Relaxed structures from a DFT study of interstitial Ar at the extrinsic stacking fault on (111) in Ge (Fd-3m)

They can include metastable forms, forms that only their symmetry keeps from distorting, and reference structures, such as a clean host or a free molecule. Many lattices were held, and may come from another functional. Learned potentials proposed many of the starting structures, and made any amorphous part.

A periodic cell with the fault and a point defect at one site (1 Ar and 168 Ge atoms), relaxed in r2SCAN:
169
Lattice="12.0491 -6.9566 0 0 13.9131 0 0 0 22.9983" pbc="T T T"
Ge 12.047 -6.954 2.426
Ge 10.022 -3.467 2.412
Ge 4.016 0 2.441
Ge 8.035 0.002 2.425
Ge 2.005 3.479 2.425
Ge 6.028 3.48 2.426
Ge 10.06 3.489 2.412
Ge 4.016 6.934 2.413
Ge 0 6.957 2.432
Ge 8.033 6.957 2.432
Ge 2.008 10.432 2.425
Ge 6.024 10.432 2.426
Ge 12.027 -4.624 3.211
Ge 6.032 -1.163 3.248
Ge 4.017 2.327 3.248
Ge 8.056 2.332 3.211
Ge 4.016 9.25 3.211
Ge 2.002 12.75 3.248
Ge 10.04 -1.154 3.25
Ge 2.005 5.794 3.25
Ge 6.029 5.794 3.251
Ge 10.043 5.802 3.25
Ge 0.005 9.274 3.25
Ge 8.029 9.275 3.25
Ge 11.962 -4.587 5.657
Ge 6.044 -1.171 5.702
Ge 10.035 -1.146 5.711
Ge 4.016 2.342 5.702
Ge 8.119 2.369 5.657
Ge 1.999 5.786 5.711
Ge 6.033 5.786 5.711
Ge 10.046 5.81 5.711
Ge 4.016 9.176 5.657
Ge 0.014 9.274 5.711
Ge 8.018 9.274 5.71
Ge 1.988 12.743 5.702
Ge 8.042 -2.323 6.534
Ge 12.032 -2.302 6.535
Ge 1.881 1.234 6.493
Ge 6.152 1.233 6.493
Ge 10.064 1.167 6.535
Ge 4.017 4.648 6.535
Ge 12.041 4.634 6.534
Ge 8.051 4.654 6.535
Ge 2.003 8.094 6.535
Ge 6.03 8.094 6.535
Ge 10.019 8.123 6.535
Ge 4.017 11.448 6.492
Ar 4.016 0.001 7.777
Ge 8.042 -2.324 9.018
Ge 12.032 -2.302 9.018
Ge 10.063 1.167 9.018
Ge 4.017 4.649 9.019
Ge 12.04 4.634 9.018
Ge 8.05 4.654 9.018
Ge 2.002 8.094 9.018
Ge 6.03 8.094 9.018
Ge 10.019 8.123 9.018
Ge 1.881 1.233 9.06
Ge 6.151 1.233 9.06
Ge 4.017 11.448 9.06
Ge 10.035 -1.146 9.841
Ge 4.015 2.342 9.85
Ge 1.999 5.786 9.841
Ge 6.033 5.786 9.842
Ge 10.045 5.81 9.842
Ge 0.013 9.274 9.841
Ge 8.018 9.274 9.842
Ge 1.987 12.742 9.85
Ge 11.961 -4.587 9.893
Ge 6.045 -1.171 9.85
Ge 8.118 2.369 9.894
Ge 4.015 9.175 9.893
Ge 12.027 -4.624 12.334
Ge 6.033 -1.163 12.299
Ge 10.041 -1.154 12.298
Ge 4.017 2.328 12.299
Ge 8.056 2.332 12.335
Ge 2.006 5.795 12.298
Ge 6.029 5.795 12.299
Ge 10.042 5.802 12.298
Ge 4.017 9.25 12.334
Ge 0.005 9.274 12.298
Ge 8.03 9.275 12.298
Ge 2.001 12.75 12.299
Ge 12.046 -6.953 13.125
Ge 10.023 -3.467 13.139
Ge 4.016 0 13.106
Ge 8.036 0.003 13.124
Ge 2.004 3.48 13.125
Ge 6.029 3.48 13.125
Ge 10.059 3.489 13.14
Ge 4.016 6.935 13.139
Ge 0 6.957 13.121
Ge 8.033 6.957 13.121
Ge 2.009 10.431 13.124
Ge 6.023 10.431 13.125
Ge 10.032 -3.474 15.613
Ge -0.001 0.001 15.603
Ge 4.016 -0.001 15.586
Ge 8.034 0.002 15.602
Ge 2.006 3.478 15.603
Ge 6.027 3.478 15.603
Ge 10.05 3.483 15.613
Ge 4.016 6.946 15.613
Ge 0 6.956 15.6
Ge 8.033 6.956 15.601
Ge 2.009 10.432 15.602
Ge 6.023 10.433 15.603
Ge 12.046 -4.635 16.422
Ge 2.011 -1.158 16.415
Ge 6.023 -1.158 16.415
Ge 10.041 -1.155 16.426
Ge 4.017 2.316 16.415
Ge 8.038 2.321 16.422
Ge 2.005 5.794 16.427
Ge 6.029 5.795 16.427
Ge 10.042 5.802 16.427
Ge 0.005 9.273 16.426
Ge 4.017 9.271 16.422
Ge 8.029 9.274 16.427
Ge 2.011 -1.158 18.872
Ge 6.021 -1.158 18.872
Ge 10.041 -1.157 18.881
Ge -0.001 2.318 18.879
Ge 4.016 2.314 18.872
Ge 8.033 2.319 18.879
Ge 2.006 5.795 18.881
Ge 6.027 5.795 18.881
Ge 10.041 5.799 18.881
Ge 0.003 9.273 18.881
Ge 4.017 9.274 18.879
Ge 8.03 9.274 18.881
Ge 10.04 -5.796 19.697
Ge 4.017 -2.318 19.694
Ge 8.029 -2.317 19.687
Ge 12.047 -2.319 19.697
Ge 2.009 1.159 19.694
Ge 6.025 1.159 19.694
Ge 10.043 1.161 19.697
Ge 4.017 4.632 19.688
Ge 8.036 4.638 19.697
Ge 2.01 8.114 19.697
Ge 6.024 8.114 19.697
Ge 0.005 11.596 19.687
Ge 8.026 -2.315 22.142
Ge 4.016 4.629 22.142
Ge 0.007 11.598 22.142
Ge 10.039 -5.795 22.153
Ge 4.016 -2.317 22.153
Ge 12.046 -2.318 22.152
Ge 2.01 1.158 22.153
Ge 6.023 1.159 22.153
Ge 10.043 1.162 22.152
Ge 8.036 4.639 22.153
Ge 2.01 8.112 22.153
Ge 6.024 8.113 22.153
Ge 10.03 -3.472 22.958
Ge 0 0.002 22.967
Ge 4.017 0 22.979
Ge 8.034 0.002 22.966
Ge 2.007 3.478 22.966
Ge 6.028 3.478 22.967
Ge 10.053 3.485 22.958
Ge 4.017 6.944 22.959
Ge 0.001 6.957 22.972
Ge 8.033 6.957 22.972
Ge 2.01 10.433 22.966
Ge 6.024 10.433 22.967

A periodic cell with the fault and a point defect at one site (1 Ar and 168 Ge atoms), relaxed in r2SCAN:
169
Lattice="12.0491 -6.9566 0 0 13.9131 0 0 0 22.9983" pbc="T T T"
Ar 2.008 1.159 1.616
Ge 10.015 -3.463 2.445
Ge 8.067 -0.002 2.436
Ge 12.035 0.031 2.437
Ge 6.05 3.493 2.445
Ge 10.022 3.45 2.437
Ge 4.031 6.987 2.436
Ge 7.998 6.953 2.437
Ge 2.009 10.404 2.444
Ge 6.044 10.407 2.437
Ge 4.178 -0.094 2.506
Ge 2.008 3.665 2.506
Ge 11.887 6.862 2.506
Ge 11.99 -4.604 3.311
Ge 6.147 -1.23 3.312
Ge 10.057 -1.152 3.264
Ge 8.031 2.302 3.264
Ge 12.036 2.33 3.264
Ge 4.077 2.353 3.311
Ge 9.919 5.727 3.312
Ge 6.009 5.804 3.264
Ge 2.008 5.938 3.312
Ge 4.031 9.286 3.264
Ge 8.035 9.258 3.264
Ge 2.009 12.684 3.311
Ge 10.044 -1.158 5.724
Ge 8.033 2.315 5.724
Ge 12.046 2.321 5.724
Ge 6.021 5.799 5.724
Ge 4.02 9.277 5.724
Ge 8.032 9.271 5.724
Ge 12.031 -4.628 5.752
Ge 6.049 -1.174 5.758
Ge 4.034 2.329 5.752
Ge 2.008 5.825 5.758
Ge 10.016 5.783 5.758
Ge 2.008 12.733 5.752
Ge 2.009 1.159 6.535
Ge 10.042 1.159 6.545
Ge 6.025 8.116 6.545
Ge 4.028 -2.324 6.56
Ge 8.053 -2.33 6.566
Ge 6.036 1.153 6.559
Ge 4.017 4.65 6.56
Ge 8.014 4.627 6.566
Ge 12.039 4.632 6.56
Ge 0.002 4.65 6.559
Ge 2.009 8.139 6.566
Ge 10.031 8.11 6.56
Ge 4.023 -2.32 9.034
Ge 8.044 -2.325 9.039
Ge 2.009 1.16 9.015
Ge 6.03 1.155 9.034
Ge 10.042 1.159 9.023
Ge 0.002 4.644 9.034
Ge 4.016 4.644 9.034
Ge 8.023 4.632 9.038
Ge 12.043 4.636 9.034
Ge 2.009 8.128 9.038
Ge 6.025 8.116 9.023
Ge 10.037 8.112 9.034
Ge 2.008 -1.159 9.841
Ge 6.031 -1.164 9.849
Ge 0 2.318 9.841
Ge 4.016 2.318 9.841
Ge 2.008 5.805 9.849
Ge 10.034 5.793 9.849
Ge 10.044 -1.155 9.851
Ge 8.035 2.314 9.851
Ge 12.044 2.319 9.851
Ge 6.022 5.801 9.851
Ge 4.021 9.275 9.851
Ge 8.03 9.27 9.851
Ge 2.009 -1.159 12.293
Ge 6.028 -1.16 12.298
Ge 10.042 -1.154 12.298
Ge 0.001 2.32 12.293
Ge 4.019 2.32 12.292
Ge 8.038 2.318 12.298
Ge 12.047 2.317 12.298
Ge 2.01 5.8 12.298
Ge 6.027 5.802 12.298
Ge 10.04 5.797 12.298
Ge 4.021 9.274 12.298
Ge 8.03 9.275 12.299
Ge 6.024 -3.478 13.119
Ge 10.037 -3.476 13.105
Ge -0.001 0 13.111
Ge 4.018 0 13.111
Ge 8.032 0.001 13.118
Ge 2.009 3.48 13.111
Ge 6.029 3.481 13.105
Ge 10.042 3.479 13.118
Ge 0.001 6.956 13.118
Ge 4.017 6.956 13.118
Ge 8.034 6.957 13.119
Ge 2.009 10.431 13.105
Ge 6.021 -3.477 15.593
Ge 10.03 -3.472 15.578
Ge 4.019 -0.001 15.588
Ge 8.031 0.003 15.593
Ge 2.009 3.481 15.588
Ge 6.036 3.485 15.577
Ge 10.044 3.479 15.593
Ge -0.001 6.953 15.593
Ge 4.018 6.954 15.593
Ge 8.035 6.96 15.593
Ge 12.048 6.956 15.588
Ge 2.008 10.422 15.577
Ge 8.03 -4.634 16.41
Ge 12.037 -4.629 16.388
Ge 6.026 -1.159 16.414
Ge 10.037 -1.157 16.409
Ge 4.031 2.327 16.387
Ge 8.038 2.323 16.409
Ge 2.009 5.798 16.414
Ge 6.03 5.8 16.409
Ge 10.042 5.798 16.414
Ge 0.002 9.271 16.409
Ge 4.016 9.271 16.409
Ge 2.009 12.739 16.387
Ge 12.025 -4.624 18.835
Ge 4.04 2.332 18.834
Ge 2.008 12.726 18.835
Ge 8.027 -4.633 18.864
Ge 6.026 -1.16 18.87
Ge 10.034 -1.157 18.864
Ge 8.039 2.324 18.864
Ge 2.008 5.799 18.87
Ge 6.031 5.8 18.864
Ge 10.039 5.796 18.87
Ge 0 9.268 18.864
Ge 4.015 9.268 18.864
Ge 2.008 1.16 19.538
Ge 8.033 -2.318 19.693
Ge 12.042 -2.311 19.677
Ge 6.035 1.163 19.676
Ge 10.041 1.16 19.69
Ge 4.025 4.645 19.676
Ge 8.033 4.638 19.693
Ge 12.047 4.628 19.676
Ge 2.008 8.116 19.693
Ge 6.025 8.116 19.69
Ge 10.031 8.12 19.676
Ge 4.019 11.584 19.676
Ge 2.008 1.159 21.953
Ge 12.035 -2.289 22.132
Ge 6.056 1.156 22.132
Ge 12.03 4.611 22.132
Ge 4.029 4.667 22.132
Ge 10.008 8.113 22.132
Ge 4.035 11.567 22.132
Ge 8.043 -2.325 22.154
Ge 10.04 1.159 22.152
Ge 8.022 4.631 22.154
Ge 2.008 8.128 22.154
Ge 6.024 8.116 22.152
Ge 4.079 -0.037 22.922
Ge 2.008 3.551 22.923
Ge 11.986 6.92 22.922
Ge 6.04 -3.487 22.973
Ge 10.05 -3.484 22.976
Ge 8.048 -0.008 22.972
Ge 6.015 3.473 22.976
Ge 10.026 3.469 22.972
Ge 8.018 6.948 22.973
Ge 0 6.974 22.973
Ge 4.017 6.974 22.972
Ge 2.009 10.445 22.976

A periodic cell with the fault and a point defect at one site (1 Ar and 168 Ge atoms), relaxed in r2SCAN:
169
Lattice="12.0491 -6.9566 0 0 13.9131 0 0 0 22.9983" pbc="T T T"
Ge 6.021 -3.477 2.426
Ge 10.039 -3.478 2.433
Ge -0.001 0 2.444
Ge 4.016 0.001 2.433
Ge 8.032 0 2.418
Ge 2.008 3.479 2.433
Ge 6.027 3.48 2.425
Ge 10.04 3.477 2.433
Ge -0.001 6.953 2.426
Ge 4.015 6.957 2.418
Ge 8.031 6.957 2.433
Ge 2.007 10.434 2.433
Ge 8.025 -4.633 3.238
Ge 6.029 -1.157 3.239
Ge 10.036 -1.156 3.239
Ge 4.023 2.323 3.238
Ge 8.032 2.314 3.239
Ge 2.012 5.8 3.239
Ge 6.019 5.799 3.239
Ge 0 9.267 3.238
Ge 4.017 9.27 3.239
Ge 2.012 -1.162 3.254
Ge 0 2.324 3.254
Ge 10.036 5.795 3.254
Ge 12.047 -4.63 5.711
Ge 6.035 -1.158 5.692
Ge 10.031 -1.15 5.692
Ge 4.025 2.324 5.687
Ge 8.027 2.307 5.692
Ge 12.047 2.307 5.688
Ge 2.014 5.806 5.692
Ge 6.011 5.799 5.692
Ge 10.032 5.793 5.711
Ge 4.019 9.264 5.692
Ge 8.02 9.281 5.688
Ge 2.013 12.749 5.711
Ge 10.022 -5.787 6.501
Ge 4.039 -2.332 6.498
Ge 8.036 -2.318 6.527
Ge 2.024 1.169 6.5
Ge 6.022 1.156 6.527
Ge 10.038 1.163 6.527
Ge 4.011 4.638 6.527
Ge 8.008 4.624 6.498
Ge -0.001 4.665 6.497
Ge 2.009 8.119 6.527
Ge 6.025 8.112 6.527
Ge -0.001 11.574 6.501
Ge 9.981 -5.763 8.965
Ge 4.14 -2.391 8.964
Ge 8.048 -2.311 9.009
Ge 12.048 -2.174 8.964
Ge 6.021 1.142 9.009
Ge 2.065 1.193 8.964
Ge 10.025 1.17 9.009
Ge 3.999 4.645 9.009
Ge 7.907 4.566 8.964
Ge 12.048 4.57 8.965
Ge 2.022 8.126 9.009
Ge 6.025 8.098 9.01
Ge 12.047 -4.447 9.774
Ge 6.057 -1.162 9.841
Ge 10.023 -1.128 9.841
Ge 4.04 2.333 9.832
Ge 8.011 2.289 9.841
Ge 12.047 2.288 9.832
Ge 9.874 5.701 9.775
Ge 2.022 5.828 9.841
Ge 5.987 5.794 9.841
Ge 4.034 9.246 9.841
Ge 8.005 9.29 9.832
Ge 2.171 12.657 9.774
Ar 12.047 -6.956 10.659
Ge 8.042 -4.643 12.295
Ge 2.073 -1.197 12.346
Ge 6.041 -1.169 12.298
Ge 10.039 -1.14 12.298
Ge 4.006 2.313 12.295
Ge 8.015 2.309 12.298
Ge -0.001 2.395 12.347
Ge 2.008 5.817 12.298
Ge 6.006 5.788 12.298
Ge 9.974 5.759 12.348
Ge -0.001 9.287 12.295
Ge 4.032 9.265 12.298
Ge 6.034 -3.485 13.119
Ge 10.026 -3.446 13.14
Ge 4.049 -0.006 13.14
Ge 8.031 0 13.121
Ge 12.047 0.013 13.119
Ge 2.02 3.511 13.14
Ge 6.011 3.471 13.119
Ge 10.017 3.45 13.14
Ge 4.015 6.956 13.121
Ge 7.996 6.951 13.14
Ge 2.028 10.407 13.141
Ge 12.047 6.956 13.319
Ge 6.023 -3.478 15.601
Ge 10.031 -3.473 15.617
Ge 4.025 0.005 15.617
Ge 8.032 0 15.602
Ge 2.016 3.484 15.617
Ge 6.025 3.479 15.601
Ge 10.039 3.467 15.617
Ge -0.001 6.955 15.601
Ge 4.015 6.957 15.603
Ge 8.022 6.961 15.617
Ge 2.008 10.424 15.618
Ge -0.001 0 15.75
Ge 8.027 -4.634 16.436
Ge 6.029 -1.162 16.431
Ge 10.041 -1.154 16.431
Ge 4.021 2.322 16.436
Ge 8.028 2.316 16.431
Ge 2.008 5.802 16.431
Ge 6.02 5.795 16.431
Ge 0 9.269 16.436
Ge 4.02 9.273 16.431
Ge 2.031 -1.172 16.458
Ge 0 2.345 16.458
Ge 10.017 5.784 16.458
Ge 8.031 -4.638 18.89
Ge 2.02 -1.167 18.907
Ge 6.027 -1.162 18.887
Ge 10.041 -1.156 18.887
Ge -0.001 2.333 18.906
Ge 4.016 2.319 18.889
Ge 8.028 2.317 18.887
Ge 2.007 5.801 18.887
Ge 6.02 5.794 18.887
Ge 10.028 5.789 18.907
Ge -0.001 9.274 18.889
Ge 4.02 9.274 18.887
Ge 10.04 -5.797 19.706
Ge 4.026 -2.324 19.713
Ge 8.036 -2.319 19.702
Ge 2.009 1.16 19.706
Ge 6.023 1.157 19.702
Ge 10.04 1.162 19.702
Ge 0 4.648 19.713
Ge 4.013 4.638 19.702
Ge 8.023 4.632 19.713
Ge 2.01 8.119 19.702
Ge 6.026 8.113 19.702
Ge 0 11.594 19.706
Ge 10.04 -5.798 22.162
Ge 4.019 -2.321 22.164
Ge 8.034 -2.32 22.156
Ge 2.007 1.159 22.162
Ge 6.023 1.158 22.156
Ge 10.04 1.161 22.156
Ge -0.001 4.641 22.164
Ge 4.014 4.637 22.156
Ge 8.029 4.635 22.164
Ge 2.008 8.118 22.156
Ge 6.025 8.115 22.156
Ge -0.001 11.594 22.162
Ge 6.026 -3.479 22.973
Ge 10.041 -3.477 22.976
Ge 0 0 22.983
Ge 4.017 -0.001 22.976
Ge 8.033 0 22.965
Ge 2.008 3.479 22.976
Ge 6.023 3.477 22.972
Ge 10.04 3.478 22.976
Ge 0 6.959 22.972
Ge 4.016 6.957 22.965
Ge 8.032 6.956 22.976
Ge 2.009 10.435 22.976

A periodic cell with the fault and a point defect at one site (1 Ar and 168 Ge atoms), relaxed in r2SCAN:
169
Lattice="12.0491 -6.9566 0 0 13.9131 0 0 0 22.9983" pbc="T T T"
Ge 6.004 -3.467 2.424
Ge 10.037 -3.478 2.436
Ge 4.017 0.002 2.437
Ge 8.032 0 2.443
Ge 12.048 -0.023 2.424
Ge 2.01 3.479 2.436
Ge 6.043 3.489 2.424
Ge 10.041 3.475 2.437
Ge 4.015 6.956 2.444
Ge 8.03 6.958 2.437
Ge 2.006 10.431 2.437
Ge -0.001 0 2.452
Ge 8.009 -4.625 3.222
Ge 4.038 2.332 3.223
Ge -0.001 9.249 3.223
Ge 2.014 -1.164 3.259
Ge 6.023 -1.155 3.262
Ge 10.037 -1.163 3.261
Ge -0.001 2.326 3.259
Ge 8.037 2.318 3.261
Ge 2.011 5.793 3.261
Ge 6.025 5.802 3.262
Ge 10.034 5.793 3.259
Ge 4.011 9.274 3.261
Ge 12.047 -4.616 5.713
Ge 10.031 -1.173 5.722
Ge 6.017 -1.146 5.722
Ge 12.047 2.218 5.668
Ge 8.046 2.317 5.722
Ge 4.101 2.368 5.668
Ge 2.016 5.784 5.722
Ge 6.029 5.81 5.722
Ge 10.02 5.786 5.713
Ge 3.999 9.273 5.722
Ge 7.944 9.325 5.667
Ge 2.025 12.742 5.713
Ge 9.912 -5.723 6.504
Ge 4.024 -2.324 6.545
Ge 8.014 -2.304 6.546
Ge 10.035 1.135 6.546
Ge 2.134 1.232 6.504
Ge 6.047 1.167 6.545
Ge -0.001 4.647 6.545
Ge 8.024 4.633 6.545
Ge 4.034 4.653 6.545
Ge 2.012 8.092 6.545
Ge 6.001 8.123 6.546
Ge -0.001 11.447 6.504
Ar 12.048 6.956 7.788
Ge 4.026 -2.324 9.029
Ge 8.015 -2.303 9.029
Ge 10.035 1.136 9.029
Ge 6.047 1.167 9.029
Ge 0 4.648 9.029
Ge 8.025 4.633 9.03
Ge 4.034 4.654 9.029
Ge 2.013 8.093 9.028
Ge 6.001 8.123 9.029
Ge 9.912 -5.722 9.071
Ge 2.135 1.232 9.07
Ge 0.001 11.447 9.072
Ge 2.028 -1.172 9.861
Ge 10.031 -1.172 9.852
Ge 6.018 -1.146 9.853
Ge 12.047 2.218 9.904
Ge -0.001 2.341 9.862
Ge 8.046 2.317 9.852
Ge 4.102 2.369 9.904
Ge 2.016 5.785 9.852
Ge 6.03 5.809 9.853
Ge 10.021 5.786 9.862
Ge 4 9.273 9.853
Ge 7.944 9.325 9.905
Ge 8.01 -4.624 12.346
Ge 2.017 -1.163 12.31
Ge 6.024 -1.155 12.309
Ge 10.038 -1.162 12.309
Ge 0 2.328 12.311
Ge 4.039 2.332 12.345
Ge 8.037 2.318 12.309
Ge 2.012 5.795 12.309
Ge 6.025 5.802 12.309
Ge 10.034 5.794 12.311
Ge 0 9.25 12.345
Ge 4.013 9.275 12.309
Ge 10.036 -3.477 13.136
Ge 0 0 13.116
Ge 4.02 0.003 13.136
Ge 8.032 0 13.132
Ge 2.012 3.48 13.136
Ge 10.041 3.474 13.136
Ge 4.016 6.957 13.132
Ge 8.029 6.959 13.137
Ge 2.007 10.43 13.136
Ge 6.005 -3.468 13.151
Ge 6.043 3.489 13.151
Ge -0.001 6.935 13.151
Ge 6.015 -3.473 15.625
Ge 10.038 -3.478 15.614
Ge -0.001 0 15.597
Ge 4.017 0.002 15.614
Ge 8.032 0 15.611
Ge 2.009 3.478 15.614
Ge 6.032 3.483 15.625
Ge 10.041 3.477 15.614
Ge -0.001 6.947 15.625
Ge 4.015 6.957 15.611
Ge 8.03 6.958 15.614
Ge 2.007 10.433 15.614
Ge 8.029 -4.636 16.435
Ge 2.005 -1.157 16.427
Ge 6.024 -1.154 16.438
Ge 10.037 -1.161 16.438
Ge 0 2.316 16.427
Ge 4.019 2.321 16.434
Ge 8.036 2.318 16.438
Ge 2.011 5.795 16.438
Ge 6.024 5.802 16.439
Ge 10.043 5.799 16.427
Ge 0 9.273 16.434
Ge 4.012 9.274 16.438
Ge 8.03 -4.637 18.892
Ge 12.048 -4.642 18.883
Ge 2.004 -1.158 18.883
Ge 6.023 -1.157 18.893
Ge 10.038 -1.161 18.892
Ge 4.016 2.319 18.891
Ge 8.034 2.318 18.892
Ge 2.009 5.795 18.892
Ge 6.023 5.799 18.893
Ge 10.043 5.798 18.883
Ge -0.001 9.274 18.891
Ge 4.013 9.274 18.893
Ge 10.041 -5.798 19.706
Ge 4.012 -2.316 19.699
Ge 8.03 -2.318 19.709
Ge 2.006 1.159 19.706
Ge 6.025 1.161 19.709
Ge 10.041 1.158 19.708
Ge -0.001 4.633 19.698
Ge 4.017 4.638 19.709
Ge 8.036 4.64 19.699
Ge 2.007 8.114 19.709
Ge 6.023 8.117 19.709
Ge -0.001 11.595 19.706
Ge 10.041 -5.798 22.164
Ge 4.008 -2.315 22.154
Ge 8.029 -2.318 22.165
Ge 12.048 -2.327 22.153
Ge 2.006 1.158 22.164
Ge 6.026 1.161 22.165
Ge 10.041 1.156 22.164
Ge 4.018 4.638 22.165
Ge 8.039 4.641 22.154
Ge 2.006 8.112 22.164
Ge 6.021 8.118 22.165
Ge -0.001 11.595 22.164
Ge 6.013 -3.472 22.97
Ge 10.038 -3.479 22.978
Ge -0.001 0 22.99
Ge 4.017 0.002 22.978
Ge 8.032 0 22.984
Ge 2.009 3.478 22.978
Ge 6.035 3.485 22.97
Ge 10.041 3.477 22.978
Ge -0.001 6.944 22.97
Ge 4.016 6.957 22.984
Ge 8.031 6.958 22.978
Ge 2.007 10.433 22.978

A periodic cell with the fault and a point defect at one site (1 Ar and 168 Ge atoms), relaxed in r2SCAN:
169
Lattice="12.0491 -6.9566 0 0 13.9131 0 0 0 22.9983" pbc="T T T"
Ar 4.016 2.319 0.802
Ge 10.026 -3.469 2.441
Ge 0.009 0.006 2.438
Ge 8.023 0.006 2.437
Ge 12.034 0.009 2.441
Ge 10.056 3.487 2.441
Ge 4.016 6.946 2.437
Ge 8.048 6.966 2.441
Ge 2.008 10.418 2.441
Ge 6.025 10.417 2.441
Ge 4.016 -0.072 2.491
Ge 1.945 3.515 2.491
Ge 6.087 3.515 2.491
Ge 8.033 -4.637 3.259
Ge 12.017 -4.633 3.281
Ge 6.038 -1.189 3.28
Ge 10.03 -1.152 3.259
Ge 8.065 2.323 3.281
Ge 1.989 5.824 3.281
Ge 6.044 5.824 3.28
Ge 10.052 5.804 3.259
Ge 0.001 9.276 3.259
Ge 4.017 9.263 3.259
Ge 1.996 12.725 3.281
Ge 4.017 2.319 3.46
Ge 8.032 -4.637 5.72
Ge 12.038 -4.641 5.736
Ge 6.032 -1.167 5.735
Ge 10.04 -1.159 5.719
Ge 8.043 2.316 5.735
Ge 2.005 5.808 5.735
Ge 6.026 5.808 5.735
Ge 10.04 5.797 5.72
Ge -0.001 9.276 5.72
Ge 4.016 9.275 5.719
Ge 2 12.746 5.736
Ge 4.016 2.319 5.871
Ge 12.047 -2.317 6.545
Ge 8.034 4.639 6.545
Ge 4.017 11.593 6.546
Ge 8.039 -2.322 6.552
Ge 1.985 1.147 6.58
Ge 6.048 1.146 6.58
Ge 10.048 1.156 6.552
Ge 12.043 4.634 6.552
Ge 4.016 4.666 6.58
Ge 2.008 8.124 6.552
Ge 6.025 8.125 6.551
Ge 10.034 8.113 6.552
Ge 4.016 -2.319 9.024
Ge 8.036 -2.321 9.028
Ge 1.996 1.153 9.049
Ge 6.037 1.153 9.05
Ge 10.045 1.158 9.028
Ge -0.001 4.639 9.024
Ge 8.033 4.639 9.024
Ge 12.045 4.636 9.028
Ge 4.016 4.653 9.049
Ge 2.008 8.121 9.028
Ge 6.024 8.121 9.028
Ge 10.037 8.114 9.028
Ge 8.032 -4.638 9.847
Ge 10.041 -1.16 9.846
Ge 4.015 2.319 9.843
Ge 12.048 2.319 9.847
Ge 10.038 5.796 9.846
Ge 4.015 9.277 9.846
Ge 12.04 -4.635 9.852
Ge 6.025 -1.168 9.852
Ge 8.04 2.322 9.852
Ge 2 5.803 9.852
Ge 6.03 5.803 9.852
Ge 2.006 12.745 9.852
Ge 8.033 -4.636 12.295
Ge 12.046 -4.633 12.3
Ge 6.023 -1.163 12.3
Ge 10.04 -1.157 12.296
Ge 4.017 2.32 12.295
Ge 8.037 2.324 12.3
Ge 2.003 5.799 12.3
Ge 6.03 5.8 12.3
Ge 10.043 5.799 12.296
Ge 0 9.276 12.295
Ge 4.017 9.275 12.296
Ge 2.01 12.75 12.3
Ge 10.036 -3.475 13.115
Ge 0.002 0.002 13.109
Ge 4.016 0.001 13.116
Ge 8.03 0.002 13.109
Ge 12.044 0.003 13.115
Ge 2.008 3.479 13.116
Ge 6.024 3.479 13.115
Ge 10.045 3.482 13.115
Ge 4.016 6.954 13.109
Ge 8.037 6.96 13.115
Ge 2.008 10.43 13.115
Ge 6.024 10.43 13.115
Ge 10.034 -3.474 15.589
Ge 0.007 0.005 15.583
Ge 4.016 0.001 15.593
Ge 8.025 0.004 15.583
Ge 12.041 0.004 15.589
Ge 2.008 3.478 15.593
Ge 6.023 3.479 15.593
Ge 10.046 3.483 15.589
Ge 4.015 6.949 15.583
Ge 8.039 6.96 15.589
Ge 2.008 10.428 15.589
Ge 6.023 10.428 15.589
Ge 8.033 -4.637 16.414
Ge 12.044 -4.632 16.403
Ge 6.023 -1.166 16.403
Ge 10.029 -1.152 16.4
Ge 4.017 2.32 16.422
Ge 8.038 2.324 16.403
Ge 2.001 5.8 16.403
Ge 6.031 5.801 16.403
Ge 10.053 5.805 16.4
Ge 0 9.276 16.414
Ge 4.016 9.263 16.4
Ge 2.01 12.747 16.403
Ge 8.032 -4.638 18.87
Ge 12.039 -4.632 18.855
Ge 6.024 -1.171 18.855
Ge 10.021 -1.148 18.85
Ge 4.016 2.319 18.88
Ge 8.042 2.325 18.855
Ge 1.998 5.803 18.855
Ge 6.034 5.803 18.855
Ge 10.059 5.808 18.85
Ge -0.001 9.276 18.87
Ge 4.015 9.253 18.85
Ge 2.007 12.743 18.855
Ge 10.041 -5.793 19.688
Ge 8.029 -2.32 19.688
Ge 12.025 -2.305 19.652
Ge 1.991 1.15 19.659
Ge 6.042 1.15 19.659
Ge 10.041 1.164 19.688
Ge 4.016 4.659 19.659
Ge 8.056 4.652 19.652
Ge 2.004 8.114 19.688
Ge 6.028 8.115 19.688
Ge 0.003 11.593 19.688
Ge 4.016 11.567 19.652
Ge 10.042 -5.78 22.149
Ge 8.016 -2.326 22.149
Ge 11.927 -2.249 22.099
Ge 1.949 1.125 22.101
Ge 6.083 1.125 22.101
Ge 10.038 1.177 22.149
Ge 4.016 4.706 22.101
Ge 8.153 4.708 22.099
Ge 1.993 8.106 22.149
Ge 6.038 8.105 22.149
Ge 4.016 11.454 22.099
Ge 0.015 11.587 22.149
Ge 4.017 -0.187 22.907
Ge 1.846 3.572 22.907
Ge 6.186 3.572 22.908
Ge 10.008 -3.475 22.977
Ge 8.058 -0.015 22.968
Ge 12.029 0.027 22.977
Ge 10.074 3.482 22.977
Ge 12.023 6.942 22.969
Ge 4.016 6.986 22.968
Ge 8.052 6.984 22.977
Ge 1.994 10.405 22.977
Ge 6.038 10.404 22.977
